Relaxed structures from a DFT study of cleavage through a sheet of Y on Co sites in the (0001) plane of Co (P63/mmc); 4.78 Y per nm² or 1 per 4 primitive cells of the plane, neutral cell, cut between atomic planes 1.98 Å apart

They can include metastable forms, forms that only their symmetry keeps from distorting, and reference structures, such as a clean host or a free molecule. Many lattices were held, and may come from another functional. Learned potentials proposed many of the starting structures, and made any amorphous part.

A slab (31 Co and 1 Y atoms, net moment 48.5 μB), relaxed in PBEsol with the first 8 atoms held:
32
Lattice="4.9146 0 0 2.4573 4.2562 0 0 0 26.4" pbc="T T F"
Co 1.228 0.709 12.203
Co 3.685 0.709 12.203
Co 2.456 2.837 12.203
Co 4.914 2.837 12.203
Co 2.456 1.419 14.188
Co 4.914 1.419 14.188
Co 3.685 3.547 14.188
Co 6.142 3.547 14.188
Co 2.456 1.419 6.295
Co 4.914 1.419 6.295
Co 3.685 3.547 6.295
Co 6.142 3.546 6.295
Co 1.228 0.709 8.223
Co 3.685 0.709 8.226
Co 2.457 2.837 8.223
Co 4.913 2.837 8.223
Co 2.457 1.418 10.234
Co 4.913 1.418 10.234
Co 3.685 3.547 10.235
Co 6.142 3.547 10.234
Co 3.685 0.71 16.145
Co 1.228 0.715 16.176
Co 2.451 2.834 16.174
Co 4.919 2.834 16.174
Co 3.685 3.546 18.13
Co 2.477 1.408 18.16
Co 4.893 1.408 18.16
Co 6.142 3.573 18.152
Co 1.228 0.712 20.044
Co 2.443 2.843 20.041
Co 4.927 2.843 20.041
Y 3.685 0.729 21.209

A periodic cell of the crystal with a sheet of the guest (Co31Y, net moment 47 μB), relaxed in PBEsol with its height free:
{"group": "P-6m2", "cell": {"a": 4.915, "c": 16.247}, "sites": [["Co", "1c", "1/3", "2/3", 0], ["Co", "2h", "1/3", "2/3", 0.2448], ["Co", "2i", "2/3", "1/3", 0.1212], ["Co", "2i", "2/3", "1/3", 0.378], ["Co", "3j", 0.3329, 0.1664, 0], ["Co", "3k", 0.3276, 0.1638, 0.5], ["Co", "6n", 0.1619, 0.3238, 0.3629], ["Co", "6n", 0.1664, 0.3328, 0.1223], ["Co", "6n", 0.3367, 0.1683, 0.2442], ["Y", "1d", "1/3", "2/3", 0.5]]}
